Relaxed structures from a DFT study of Mg in place of Al paired with Hf in place of Al at the 180° domain wall on (11-20) in wurtzite AlN

They can include metastable forms and reference structures, such as a clean host or a free molecule. Learned potentials proposed many of the starting structures, and made any amorphous part.

The defect with the wall at one place (Al118HfMgN120), relaxed in r2SCAN+rVV10:
240
Lattice="9.9454 0 0 0 10.7515 0 -0.0003 2.6871 23.3518" pbc="T T T"
N 2.797 2.966 0.82
Al 4.711 2.978 0.82
N 7.768 2.968 0.821
Al 9.683 2.979 0.822
N 0.312 4.739 0.824
Al 2.225 4.728 0.823
N 5.282 4.74 0.82
Al 7.196 4.73 0.821
N 2.797 8.34 0.822
N 7.768 8.344 0.822
Al 4.711 8.352 0.822
Al 9.683 8.354 0.825
N 0.315 10.114 0.833
Al 2.228 10.103 0.827
N 5.281 10.115 0.824
Al 7.195 10.105 0.824
Al 4.697 0.272 2.343
Al 9.67 0.272 2.345
N 0.321 2.056 2.347
Al 2.211 2.058 2.34
N 5.293 2.057 2.349
Al 7.183 2.059 2.339
Al 4.697 5.648 2.341
Al 9.67 5.648 2.341
N 7.78 5.651 2.349
Al 2.211 7.434 2.342
Al 7.183 7.435 2.341
N 2.809 0.275 2.353
N 7.78 0.275 2.352
N 2.807 5.65 2.35
N 0.321 7.431 2.352
N 5.293 7.432 2.351
N 2.802 2.957 3.896
Al 4.699 2.959 3.891
N 7.774 2.958 3.894
Al 9.671 2.959 3.886
N 0.315 4.749 3.897
Al 2.212 4.748 3.893
N 5.288 4.75 3.898
Al 7.185 4.749 3.892
N 2.802 8.332 3.898
Al 4.699 8.334 3.893
N 7.775 8.333 3.897
Al 9.672 8.334 3.893
N 0.316 10.124 3.898
Al 2.213 10.123 3.894
N 5.289 10.125 3.899
Al 7.185 10.124 3.893
N 0.321 2.055 5.433
Al 2.211 2.058 5.442
N 5.291 2.056 5.442
Al 7.18 2.059 5.439
N 2.806 5.649 5.445
Al 4.696 5.648 5.445
Al 9.669 5.649 5.442
N 7.779 5.651 5.443
N 0.32 7.431 5.443
Al 2.21 7.434 5.445
N 5.292 7.432 5.446
Al 7.182 7.436 5.444
N 2.807 11.025 5.445
Al 4.697 11.023 5.446
N 7.779 11.027 5.445
Al 9.669 11.023 5.442
Al 9.678 2.981 6.941
N 2.795 2.965 6.972
Al 4.71 2.978 6.962
N 7.764 2.97 6.963
N 0.309 4.74 6.971
Al 2.225 4.728 6.964
N 5.279 4.742 6.975
Al 7.194 4.731 6.962
N 2.796 8.339 6.975
N 7.767 8.343 6.973
Al 4.711 8.353 6.967
Al 9.681 8.352 6.961
N 0.311 10.112 6.966
Al 2.225 10.101 6.963
N 5.28 10.116 6.976
Al 7.195 10.105 6.965
Al 2.901 2.036 8.598
Al 7.871 2.042 8.589
N 4.811 2.052 8.6
N 9.787 2.05 8.563
Al 0.41 5.665 8.598
N 2.323 5.65 8.605
Al 5.384 5.667 8.606
N 7.3 5.653 8.6
Al 2.899 7.414 8.606
N 4.812 7.428 8.604
Al 7.867 7.417 8.603
N 9.783 7.423 8.595
Al 0.41 11.039 8.59
N 2.325 11.027 8.602
Al 5.384 11.041 8.606
N 7.299 11.033 8.602
Al 0.434 2.96 10.06
N 2.321 2.957 10.135
Al 5.401 2.966 10.114
N 7.285 2.968 10.113
Al 2.913 4.749 10.129
N 4.8 4.747 10.135
N 9.781 4.744 10.139
Al 7.883 4.752 10.126
Al 0.428 8.335 10.108
N 2.317 8.335 10.133
Al 5.396 8.335 10.129
N 7.284 8.338 10.129
Al 2.915 10.118 10.123
N 4.801 10.121 10.133
Al 7.882 10.117 10.12
N 9.772 10.107 10.106
N 9.736 1.993 11.548
Al 7.834 2.039 11.647
Al 2.958 2.046 11.664
N 4.845 2.061 11.679
N 2.323 5.644 11.69
Al 0.427 5.702 11.662
Al 5.396 5.656 11.68
N 7.287 5.659 11.668
Al 2.912 7.445 11.69
N 4.805 7.442 11.686
Al 7.879 7.451 11.684
N 9.778 7.469 11.666
Al 0.426 10.969 11.654
N 2.324 11.022 11.681
Al 5.398 11.005 11.691
N 7.289 11.003 11.683
Hf 0.364 2.963 13.239
N 2.416 2.953 13.24
Al 5.423 2.96 13.242
N 7.356 2.968 13.229
N 4.839 4.757 13.241
Al 7.829 4.81 13.249
N 9.728 4.911 13.244
Al 0.423 8.34 13.236
N 2.32 8.334 13.238
Al 5.394 8.332 13.246
N 7.292 8.332 13.238
Al 2.909 10.124 13.246
N 4.802 10.123 13.238
Al 7.885 10.121 13.247
N 9.785 10.123 13.224
Al 2.953 4.784 13.252
N 9.692 1.934 14.802
Al 2.974 2.047 14.839
Al 7.826 2.032 14.838
N 4.868 2.053 14.786
Al 0.419 5.724 14.844
N 2.324 5.653 14.791
Al 5.394 5.663 14.816
N 7.274 5.668 14.803
Al 2.907 7.449 14.806
N 4.801 7.45 14.797
Al 7.881 7.453 14.809
N 9.777 7.498 14.797
Al 0.423 10.964 14.824
N 2.326 11.019 14.796
Al 5.397 10.998 14.805
N 7.28 10.988 14.8
N 2.452 2.953 16.348
N 9.74 4.88 16.345
Mg 0.411 2.961 16.43
Al 5.384 2.965 16.376
N 7.292 2.965 16.372
Al 2.918 4.744 16.36
N 4.82 4.769 16.354
Al 7.883 4.77 16.364
Al 0.418 8.336 16.381
N 2.316 8.332 16.357
Al 5.391 8.334 16.364
N 7.287 8.329 16.361
Al 2.902 10.124 16.369
N 4.797 10.124 16.356
Al 7.88 10.119 16.372
N 9.777 10.113 16.38
Al 2.917 2.063 17.912
N 2.317 5.646 17.907
Al 0.411 5.655 17.91
Al 5.392 5.65 17.918
N 7.281 5.651 17.922
Al 2.904 7.435 17.915
N 4.8 7.441 17.91
Al 7.88 7.436 17.92
N 9.776 7.451 17.93
Al 0.411 11.018 17.947
N 2.318 11.017 17.914
Al 5.391 11.016 17.917
N 7.278 11.007 17.912
N 4.82 12.805 17.925
Al 7.88 12.803 17.942
N 9.729 12.741 18.05
Al 0.412 2.942 19.489
N 2.318 2.954 19.469
Al 5.39 2.959 19.471
N 7.277 2.963 19.483
Al 2.899 4.745 19.458
Al 7.879 4.746 19.463
N 9.777 4.747 19.467
N 4.797 4.75 19.463
Al 0.422 8.328 19.478
N 2.32 8.329 19.467
Al 5.391 8.334 19.463
N 7.286 8.331 19.468
Al 2.904 10.123 19.465
N 4.8 10.122 19.468
Al 7.882 10.121 19.465
N 9.776 10.102 19.491
Al 0.422 5.642 21.017
N 2.312 5.647 21.013
Al 5.395 5.645 21.014
N 7.285 5.649 21.016
Al 2.91 7.431 21.017
N 4.799 7.43 21.013
Al 7.882 7.432 21.018
N 9.771 7.424 21.023
Al 0.419 11.023 21.026
N 2.311 11.024 21.016
Al 5.396 11.024 21.016
N 7.286 11.026 21.015
Al 2.907 12.809 21.019
N 4.796 12.806 21.02
Al 7.885 12.812 21.024
N 9.771 12.807 21.054
Al 5.381 2.977 22.538
Al 2.897 4.727 22.535
N 4.811 4.74 22.543
Al 7.869 4.728 22.536
N 9.784 4.739 22.548
N 2.326 8.339 22.544
N 7.297 8.342 22.544
Al 0.41 8.35 22.539
Al 5.383 8.352 22.534
Al 2.896 10.103 22.536
N 4.811 10.115 22.544
Al 7.871 10.104 22.536
Al 0.413 2.978 22.554
N 2.328 2.965 22.551
N 7.293 2.968 22.55
N 9.785 10.111 22.552

The defect with the wall at one place (Al118HfMgN120), relaxed in r2SCAN+rVV10:
240
Lattice="9.9454 0 0 0 10.7515 0 -0.0003 2.6871 23.3518" pbc="T T T"
N 2.801 2.969 0.808
Al 4.716 2.978 0.812
N 7.776 2.964 0.808
Al 9.69 2.975 0.796
N 0.313 4.739 0.769
Al 2.229 4.731 0.795
N 5.289 4.741 0.806
Al 7.199 4.724 0.804
N 2.8 8.341 0.807
N 7.777 8.339 0.811
Al 4.716 8.355 0.811
Al 9.691 8.354 0.804
N 0.317 10.111 0.801
Al 2.233 10.105 0.809
N 5.288 10.116 0.81
Al 7.201 10.102 0.812
N 2.816 0.274 2.335
Al 4.704 0.272 2.334
N 7.783 0.272 2.338
Al 9.672 0.272 2.314
N 0.328 2.043 2.312
Al 2.218 2.054 2.326
N 5.299 2.058 2.34
Al 7.185 2.055 2.329
N 7.779 5.645 2.341
Al 9.667 5.648 2.266
N 2.815 5.656 2.319
Al 4.699 5.654 2.32
N 0.32 7.432 2.345
Al 2.217 7.44 2.332
N 5.3 7.436 2.341
Al 7.187 7.437 2.335
N 0.364 4.681 3.754
N 2.81 2.94 3.889
Al 4.702 2.942 3.897
Al 9.674 2.905 3.861
N 7.776 2.959 3.887
Al 2.266 4.728 3.853
N 5.255 4.75 3.885
Al 7.142 4.734 3.87
N 2.813 8.347 3.874
Al 4.704 8.345 3.886
N 7.777 8.332 3.896
Al 9.673 8.39 3.869
Al 2.221 10.139 3.89
N 5.295 10.131 3.892
Al 7.188 10.133 3.896
N 0.322 10.157 3.872
N 0.315 2.059 5.43
N 5.297 2.06 5.444
Al 4.677 5.648 5.448
N 7.684 5.642 5.446
N 2.744 5.657 5.435
Hf 9.736 5.65 5.446
N 5.26 7.445 5.447
N 0.372 7.599 5.45
N 2.808 11.02 5.444
N 7.78 11.022 5.443
Al 9.676 11.028 5.442
Al 2.215 2.058 5.454
Al 7.191 2.061 5.452
Al 2.271 7.498 5.455
Al 7.147 7.472 5.458
Al 4.706 11.021 5.452
N 2.82 2.925 7.007
Al 4.703 2.935 7.011
Al 9.677 2.899 7.03
N 7.774 2.955 7.002
N 0.407 4.622 7.008
Al 2.273 4.721 7.044
N 5.232 4.741 6.992
Al 7.126 4.734 7.045
N 7.776 8.341 6.997
N 2.826 8.357 7.009
Al 4.706 8.351 7.022
Al 9.681 8.413 7.05
Al 2.219 10.142 7.015
N 5.299 10.138 7.003
Al 7.193 10.138 7.012
N 0.323 10.187 7.003
N 0.323 2.049 8.586
Al 2.22 2.055 8.578
N 5.302 2.061 8.562
Al 7.197 2.061 8.575
N 7.648 5.641 8.554
Mg 9.689 5.649 8.636
N 2.808 5.653 8.578
Al 4.715 5.654 8.582
Al 7.182 7.432 8.566
Al 2.217 7.458 8.57
N 5.28 7.457 8.56
N 0.36 7.568 8.551
N 2.813 11.018 8.567
Al 4.71 11.022 8.57
N 7.784 11.02 8.563
Al 9.682 11.024 8.588
N 2.821 2.943 10.118
Al 4.709 2.953 10.124
N 7.782 2.954 10.12
Al 2.219 4.74 10.148
N 5.28 4.742 10.131
Al 7.183 4.751 10.119
N 2.819 8.339 10.129
Al 4.708 8.338 10.124
N 7.783 8.335 10.113
Al 9.689 8.343 10.117
N 0.324 10.139 10.136
Al 2.22 10.124 10.126
N 5.3 10.13 10.116
Al 7.197 10.123 10.121
Al 9.689 2.954 10.153
N 0.371 4.677 10.256
N 0.324 2.038 11.697
Al 2.218 2.058 11.671
N 5.3 2.059 11.674
Al 7.196 2.06 11.671
Al 4.71 5.647 11.677
N 7.782 5.643 11.675
Al 9.688 5.63 11.695
N 2.823 5.651 11.689
N 0.323 7.435 11.673
Al 2.221 7.434 11.669
N 5.303 7.439 11.669
Al 7.201 7.433 11.664
N 2.814 11.019 11.674
Al 4.709 11.022 11.669
N 7.78 11.017 11.673
Al 9.678 11.016 11.684
N 2.814 2.962 13.221
Al 4.704 2.96 13.223
N 7.789 2.96 13.222
Al 9.681 2.96 13.232
Al 2.215 4.749 13.23
N 5.304 4.743 13.226
Al 7.193 4.746 13.225
N 2.815 8.337 13.222
Al 4.705 8.333 13.22
N 7.787 8.335 13.22
Al 9.678 8.33 13.223
N 0.328 10.112 13.229
Al 2.218 10.12 13.224
N 5.3 10.118 13.22
Al 7.19 10.119 13.223
N 0.328 4.743 13.26
Al 2.229 2.041 14.742
Al 7.204 2.039 14.742
N 5.288 2.051 14.75
Al 4.719 5.665 14.744
Al 2.231 7.416 14.742
N 5.289 7.428 14.749
Al 7.203 7.416 14.741
N 2.803 11.03 14.75
Al 4.717 11.04 14.74
Al 9.69 11.038 14.745
N 0.315 2.048 14.758
N 2.807 5.656 14.756
N 7.772 5.654 14.757
Al 9.687 5.667 14.76
N 0.316 7.427 14.754
N 7.774 11.028 14.75
Al 0.417 2.978 16.383
N 2.332 2.967 16.38
Al 5.389 2.976 16.38
N 7.303 2.964 16.38
Al 2.905 4.729 16.382
N 4.819 4.739 16.381
Al 7.872 4.726 16.385
N 9.785 4.737 16.391
N 2.332 8.343 16.378
N 7.303 8.341 16.378
Al 0.417 8.354 16.38
Al 5.389 8.353 16.378
Al 2.904 10.105 16.379
N 4.818 10.116 16.378
Al 7.875 10.103 16.38
N 9.788 10.115 16.382
Al 2.917 2.059 17.899
Al 0.43 5.647 17.903
Al 5.403 5.647 17.901
N 7.292 5.65 17.911
N 2.321 5.65 17.909
Al 2.917 7.435 17.897
N 4.807 7.432 17.907
Al 7.889 7.434 17.898
N 9.779 7.431 17.905
Al 0.43 11.023 17.899
N 2.321 11.026 17.907
Al 5.403 11.023 17.899
N 7.293 11.025 17.908
N 4.806 12.807 17.909
Al 7.89 12.809 17.9
N 9.779 12.807 17.91
Al 0.429 8.334 19.444
Al 5.402 8.334 19.449
Al 2.915 10.124 19.449
Al 0.428 2.958 19.451
N 2.325 2.957 19.455
Al 5.401 2.958 19.451
N 7.298 2.956 19.456
Al 2.915 4.747 19.451
N 4.811 4.749 19.457
Al 7.887 4.747 19.452
N 9.784 4.748 19.456
N 2.326 8.333 19.452
N 7.298 8.333 19.454
N 4.812 10.125 19.456
Al 7.888 10.123 19.45
N 9.785 10.125 19.455
Al 0.431 5.646 21
Al 5.404 5.646 21.004
N 7.293 5.649 21.003
N 2.321 5.65 21.003
Al 2.92 7.434 20.997
N 4.809 7.432 21
Al 7.889 7.433 21
N 9.779 7.43 20.991
Al 0.431 11.024 21
N 2.322 11.027 21.001
Al 5.404 11.023 21.003
N 7.294 11.025 21.003
Al 2.918 12.811 21.002
N 4.808 12.808 21.003
Al 7.89 12.809 21.003
N 9.78 12.807 21.001
Al 0.419 2.976 22.519
N 2.333 2.966 22.531
Al 5.39 2.977 22.524
N 7.304 2.962 22.533
Al 2.905 4.729 22.522
N 4.819 4.74 22.534
Al 7.875 4.725 22.521
N 9.789 4.736 22.524
N 2.336 8.345 22.521
N 7.306 8.34 22.53
Al 0.422 8.356 22.498
Al 5.39 8.354 22.52
Al 2.906 10.106 22.52
N 4.821 10.117 22.533
Al 7.876 10.103 22.522
N 9.791 10.115 22.529

The defect with the wall at one place (Al118HfMgN120), relaxed in r2SCAN+rVV10:
240
Lattice="9.9454 0 0 0 10.7515 0 -0.0003 2.6871 23.3518" pbc="T T T"
N 2.798 2.965 0.816
Al 4.712 2.978 0.816
N 7.77 2.967 0.814
Al 9.684 2.977 0.816
N 0.313 4.738 0.816
Al 2.227 4.728 0.817
N 5.284 4.74 0.815
Al 7.198 4.729 0.816
N 2.799 8.343 0.814
N 7.77 8.344 0.811
Al 4.712 8.354 0.813
Al 9.684 8.354 0.81
N 0.312 10.116 0.815
Al 2.226 10.104 0.816
N 5.284 10.117 0.815
Al 7.198 10.105 0.814
N 2.808 0.274 2.345
Al 4.698 0.273 2.335
N 7.78 0.275 2.342
Al 9.67 0.273 2.333
N 0.322 2.056 2.342
Al 2.212 2.058 2.336
N 5.294 2.057 2.344
Al 7.184 2.06 2.334
N 2.809 5.649 2.344
Al 4.698 5.647 2.335
Al 9.671 5.647 2.332
N 7.781 5.651 2.343
N 0.323 7.431 2.333
Al 2.213 7.434 2.332
N 5.294 7.433 2.34
Al 7.183 7.435 2.328
N 2.803 2.955 3.893
Al 4.7 2.959 3.888
N 7.776 2.958 3.889
Al 9.673 2.957 3.884
N 0.317 4.748 3.886
Al 2.213 4.747 3.886
N 5.291 4.75 3.891
Al 7.188 4.748 3.886
N 2.802 8.333 3.89
Al 4.697 8.336 3.881
N 7.776 8.335 3.881
Al 9.673 8.335 3.866
N 0.315 10.124 3.89
Al 2.213 10.123 3.888
N 5.288 10.126 3.892
Al 7.185 10.126 3.884
N 0.322 2.051 5.434
Al 2.212 2.056 5.442
N 5.292 2.057 5.439
Al 7.182 2.061 5.437
Al 4.697 5.647 5.438
Al 9.672 5.647 5.432
N 2.809 5.65 5.436
N 7.781 5.653 5.44
N 0.324 7.433 5.41
Al 2.216 7.434 5.439
N 5.29 7.432 5.429
Al 7.174 7.434 5.42
N 2.802 11.02 5.443
Al 4.693 11.025 5.439
N 7.781 11.028 5.434
Al 9.671 11.023 5.437
Al 9.679 2.98 6.945
N 0.326 4.727 6.943
N 7.742 8.355 6.946
Al 9.648 8.358 6.894
N 2.8 2.959 6.971
Al 4.712 2.975 6.965
N 7.766 2.969 6.961
Al 2.238 4.722 6.955
N 5.277 4.742 6.969
Al 7.191 4.727 6.958
N 2.81 8.332 6.975
Al 4.729 8.358 6.954
N 0.308 10.111 6.979
Al 2.232 10.096 6.97
N 5.274 10.126 6.971
Al 7.186 10.122 6.956
N 9.741 7.35 8.466
Al 2.902 2.049 8.613
N 4.812 2.061 8.607
Al 7.87 2.061 8.605
N 9.788 2.091 8.586
Al 0.412 5.606 8.58
N 2.331 5.649 8.6
Al 5.389 5.647 8.614
N 7.296 5.635 8.603
Al 2.959 7.391 8.591
N 4.863 7.43 8.591
Al 7.815 7.401 8.56
N 2.329 11.028 8.607
N 7.293 11.05 8.586
Al 0.416 11.101 8.581
Al 5.385 11.055 8.603
Al 0.427 2.967 10.133
N 2.316 2.96 10.137
Al 5.398 2.96 10.142
N 7.289 2.962 10.137
Al 2.912 4.743 10.141
N 4.799 4.744 10.137
Al 7.888 4.744 10.143
N 9.78 4.742 10.127
Hf 0.367 8.342 10.125
N 2.415 8.329 10.135
Al 5.428 8.339 10.136
N 7.351 8.35 10.124
N 4.835 10.13 10.138
Al 2.955 10.155 10.144
Al 7.832 10.185 10.142
N 9.723 10.286 10.14
Al 2.908 2.072 11.704
N 4.801 2.075 11.694
Al 7.881 2.077 11.707
N 9.777 2.122 11.693
Al 0.424 5.59 11.721
N 2.326 5.641 11.692
Al 5.397 5.624 11.703
N 7.28 5.614 11.697
N 9.695 7.313 11.691
Al 2.973 7.421 11.736
N 4.867 7.429 11.68
Al 7.827 7.409 11.732
N 2.324 11.027 11.685
Al 5.394 11.039 11.714
N 7.273 11.044 11.697
Al 0.419 11.1 11.741
N 2.451 8.329 13.244
N 9.738 10.256 13.24
Al 0.417 2.961 13.278
N 2.316 2.955 13.253
Al 5.39 2.959 13.26
N 7.287 2.954 13.257
Al 2.902 4.748 13.265
N 4.797 4.749 13.252
Al 7.879 4.744 13.268
N 9.776 4.737 13.275
Mg 0.41 8.338 13.323
Al 5.383 8.341 13.271
N 7.291 8.341 13.266
Al 2.917 10.12 13.256
N 4.819 10.144 13.251
Al 7.882 10.146 13.259
Al 2.903 2.059 14.811
N 4.799 2.066 14.807
Al 7.879 2.06 14.816
N 9.775 2.076 14.826
Al 0.411 5.643 14.842
N 2.317 5.641 14.81
Al 5.39 5.641 14.813
N 7.277 5.631 14.808
Al 2.916 7.438 14.808
N 4.819 7.429 14.82
Al 7.88 7.428 14.836
Al 0.41 11.031 14.806
N 2.316 11.022 14.802
Al 5.391 11.026 14.814
N 7.28 11.027 14.818
N 9.728 7.366 14.944
Al 0.42 2.952 16.375
N 2.318 2.954 16.363
Al 5.389 2.957 16.361
N 7.284 2.956 16.364
Al 2.902 4.748 16.362
N 4.799 4.746 16.363
Al 7.88 4.746 16.362
N 9.775 4.725 16.385
Al 0.41 8.317 16.384
N 2.317 8.331 16.364
Al 5.388 8.334 16.368
N 7.275 8.339 16.377
Al 2.897 10.122 16.355
N 4.795 10.126 16.358
Al 7.877 10.122 16.36
N 9.775 10.122 16.362
Al 0.414 5.645 17.918
N 2.313 5.644 17.914
Al 5.391 5.645 17.91
N 7.288 5.646 17.912
Al 2.901 7.436 17.912
N 4.798 7.434 17.917
Al 7.88 7.439 17.916
Al 0.417 11.014 17.911
N 2.315 11.02 17.911
Al 5.39 11.018 17.907
N 7.287 11.021 17.913
Al 2.905 12.809 17.91
N 4.802 12.81 17.911
Al 7.877 12.81 17.911
N 9.774 12.804 17.921
N 9.774 7.435 17.95
Al 0.419 2.955 19.46
N 2.317 2.956 19.462
Al 5.393 2.957 19.456
N 7.289 2.957 19.462
Al 2.905 4.747 19.457
N 4.803 4.747 19.462
Al 7.879 4.748 19.457
N 9.775 4.745 19.47
Al 0.421 8.334 19.474
N 2.318 8.333 19.468
Al 5.391 8.332 19.459
N 7.287 8.333 19.469
Al 2.906 10.123 19.456
N 4.803 10.124 19.461
Al 7.878 10.123 19.457
N 9.775 10.123 19.467
Al 0.424 5.646 21.014
N 2.314 5.649 21.011
Al 5.397 5.647 21.01
N 7.286 5.649 21.01
Al 2.912 7.433 21.013
N 4.8 7.431 21.012
Al 7.883 7.434 21.013
N 9.772 7.43 21.022
Al 0.425 11.024 21.011
N 2.314 11.025 21.009
Al 5.397 11.023 21.008
N 7.286 11.026 21.009
Al 2.911 12.809 21.01
N 4.8 12.807 21.009
Al 7.883 12.81 21.01
N 9.773 12.807 21.013
Al 0.412 2.977 22.53
N 2.327 2.965 22.539
Al 5.384 2.977 22.528
N 7.298 2.966 22.538
Al 2.899 4.728 22.53
N 4.813 4.739 22.539
Al 7.871 4.728 22.529
N 9.786 4.738 22.541
N 2.328 8.342 22.541
N 7.298 8.342 22.541
Al 0.413 8.353 22.535
Al 5.384 8.353 22.53
Al 2.899 10.104 22.528
N 4.813 10.116 22.537
Al 7.87 10.104 22.526
N 9.785 10.115 22.537

The defect with the wall at one place (Al118HfMgN120), relaxed in r2SCAN+rVV10:
240
Lattice="9.9454 0 0 0 10.7515 0 -0.0003 2.6871 23.3518" pbc="T T T"
N 2.8 2.966 0.815
Al 4.714 2.977 0.816
N 7.771 2.967 0.814
Al 9.686 2.977 0.814
N 0.315 4.737 0.814
Al 2.229 4.728 0.816
N 5.285 4.74 0.816
Al 7.199 4.728 0.815
N 2.801 8.344 0.811
N 7.772 8.343 0.811
Al 4.714 8.354 0.814
Al 9.686 8.354 0.807
N 0.314 10.115 0.813
Al 2.228 10.105 0.815
N 5.285 10.116 0.814
Al 7.199 10.105 0.813
N 2.81 0.274 2.344
Al 4.7 0.273 2.334
N 7.783 0.275 2.341
Al 9.673 0.273 2.33
N 0.324 2.055 2.34
Al 2.214 2.058 2.334
N 5.296 2.057 2.344
Al 7.186 2.059 2.333
N 2.811 5.65 2.343
Al 4.7 5.647 2.335
Al 9.673 5.646 2.329
N 7.783 5.65 2.342
N 0.326 7.43 2.328
Al 2.216 7.434 2.328
N 5.297 7.432 2.342
Al 7.185 7.434 2.328
N 2.807 2.956 3.89
Al 4.704 2.957 3.89
N 7.779 2.957 3.889
Al 9.676 2.955 3.883
N 0.321 4.745 3.881
Al 2.218 4.747 3.886
N 5.293 4.749 3.892
Al 7.19 4.748 3.887
N 2.81 8.334 3.883
Al 4.705 8.335 3.886
N 7.778 8.335 3.882
Al 9.675 8.334 3.862
N 0.32 10.123 3.885
Al 2.218 10.124 3.888
N 5.292 10.126 3.891
Al 7.188 10.126 3.884
N 0.32 2.054 5.431
Al 2.217 2.059 5.435
N 5.291 2.061 5.443
Al 7.188 2.061 5.433
N 2.808 5.645 5.439
Al 4.704 5.645 5.436
N 7.782 5.647 5.438
Al 9.679 5.644 5.42
N 0.326 7.435 5.398
Al 2.223 7.435 5.421
N 5.293 7.437 5.44
Al 7.187 7.435 5.423
N 2.802 11.018 5.444
Al 4.7 11.022 5.436
N 7.78 11.021 5.435
Al 9.677 11.02 5.427
Al 9.668 8.336 6.918
N 2.812 2.956 6.987
Al 4.699 2.961 6.994
N 7.781 2.965 6.982
Al 9.672 2.958 6.972
N 0.331 4.727 6.958
Al 2.22 4.738 6.985
N 5.297 4.748 6.991
Al 7.184 4.748 6.985
N 2.821 8.34 6.977
Al 4.713 8.338 6.991
N 7.784 8.34 6.975
N 0.318 10.121 6.999
Al 2.218 10.127 7
N 5.293 10.123 6.988
Al 7.178 10.127 6.979
N 0.337 7.354 8.38
Al 2.234 2.043 8.52
N 0.318 2.081 8.503
N 5.275 2.062 8.526
Al 7.183 2.066 8.512
N 2.812 5.64 8.517
N 7.774 5.647 8.518
Al 9.681 5.603 8.484
Al 4.73 5.659 8.527
Al 2.272 7.394 8.476
N 5.304 7.436 8.531
Al 7.212 7.412 8.499
N 2.805 11.024 8.531
Al 4.722 11.045 8.518
N 7.741 11.05 8.498
Al 9.649 11.103 8.485
N 9.792 4.737 10.143
N 2.348 8.33 10.138
Hf 0.266 8.351 10.15
N 7.406 8.355 10.141
Al 0.417 2.98 10.159
N 2.33 2.963 10.155
Al 5.382 2.978 10.172
N 7.297 2.967 10.155
Al 2.903 4.725 10.168
N 4.814 4.741 10.159
Al 7.874 4.73 10.172
Al 5.427 8.357 10.167
Al 2.926 10.121 10.177
N 4.844 10.118 10.159
Al 7.811 10.193 10.166
N 9.734 10.306 10.167
Al 2.908 2.069 11.699
N 4.793 2.072 11.697
Al 7.883 2.081 11.705
N 9.773 2.123 11.701
Al 0.424 5.584 11.722
N 2.32 5.643 11.692
Al 5.391 5.63 11.7
N 7.268 5.619 11.701
N 9.684 7.292 11.727
Al 2.948 7.425 11.716
N 4.849 7.433 11.676
N 2.32 11.03 11.692
Al 5.386 11.042 11.713
Al 0.422 11.106 11.743
N 7.261 11.054 11.703
Al 7.828 7.403 11.751
N 2.451 8.328 13.241
N 9.734 10.255 13.241
Al 0.417 2.961 13.284
N 2.315 2.955 13.253
Al 5.386 2.961 13.263
N 7.282 2.955 13.258
Al 2.899 4.749 13.267
Al 7.877 4.743 13.272
N 9.773 4.734 13.28
N 4.793 4.751 13.253
Mg 0.411 8.337 13.332
Al 5.37 8.343 13.273
N 7.279 8.344 13.271
Al 2.913 10.12 13.261
N 4.814 10.147 13.253
Al 7.877 10.148 13.263
Al 2.9 2.059 14.811
N 4.796 2.067 14.808
Al 7.876 2.062 14.817
N 9.772 2.075 14.829
Al 0.406 5.643 14.843
N 2.313 5.642 14.81
Al 5.387 5.642 14.814
N 7.274 5.633 14.81
Al 2.912 7.438 14.806
N 4.814 7.43 14.822
Al 7.875 7.43 14.84
Al 0.406 11.031 14.808
N 2.311 11.022 14.805
Al 5.388 11.027 14.815
N 7.277 11.028 14.82
N 9.723 7.366 14.95
Al 0.418 2.952 16.377
N 2.316 2.955 16.363
Al 5.387 2.958 16.362
N 7.282 2.957 16.365
Al 2.899 4.749 16.362
N 4.796 4.747 16.364
Al 7.878 4.747 16.364
N 9.772 4.726 16.387
Al 0.408 8.318 16.388
N 2.314 8.331 16.363
Al 5.385 8.335 16.369
N 7.272 8.341 16.38
Al 2.894 10.122 16.356
N 4.792 10.127 16.36
Al 7.875 10.123 16.362
N 9.773 10.122 16.364
Al 0.413 5.646 17.919
N 2.312 5.645 17.914
Al 5.389 5.646 17.91
N 7.286 5.647 17.913
Al 2.9 7.437 17.912
N 4.796 7.435 17.918
Al 7.878 7.439 17.917
Al 0.415 11.015 17.912
N 2.313 11.02 17.912
Al 5.389 11.019 17.908
N 7.285 11.022 17.914
Al 2.904 12.81 17.91
N 4.8 12.81 17.912
Al 7.875 12.811 17.911
N 9.773 12.804 17.922
N 9.773 7.435 17.953
Al 0.419 2.956 19.46
N 2.316 2.957 19.462
Al 5.392 2.958 19.456
N 7.288 2.958 19.463
Al 2.905 4.748 19.457
N 4.802 4.748 19.462
Al 7.879 4.748 19.457
N 9.775 4.745 19.471
Al 0.421 8.334 19.475
N 2.318 8.334 19.468
Al 5.391 8.333 19.459
N 7.286 8.334 19.47
Al 2.906 10.124 19.456
N 4.802 10.124 19.462
Al 7.878 10.123 19.457
N 9.775 10.124 19.467
Al 0.424 5.647 21.014
N 2.314 5.649 21.011
Al 5.397 5.647 21.01
N 7.286 5.649 21.01
Al 2.912 7.434 21.013
N 4.8 7.431 21.012
Al 7.883 7.434 21.014
N 9.772 7.43 21.023
Al 0.425 11.024 21.01
N 2.314 11.026 21.009
Al 5.397 11.023 21.009
N 7.286 11.026 21.009
Al 2.911 12.81 21.01
N 4.8 12.808 21.009
Al 7.883 12.81 21.01
N 9.773 12.807 21.013
Al 0.414 2.977 22.529
N 2.328 2.966 22.538
Al 5.385 2.977 22.528
N 7.299 2.966 22.537
Al 2.9 4.728 22.529
N 4.814 4.739 22.538
Al 7.872 4.728 22.529
N 9.786 4.738 22.54
N 2.329 8.342 22.54
N 7.299 8.342 22.541
Al 0.414 8.353 22.534
Al 5.385 8.353 22.53
Al 2.9 10.104 22.527
N 4.815 10.115 22.537
Al 7.871 10.104 22.526
N 9.785 10.114 22.535
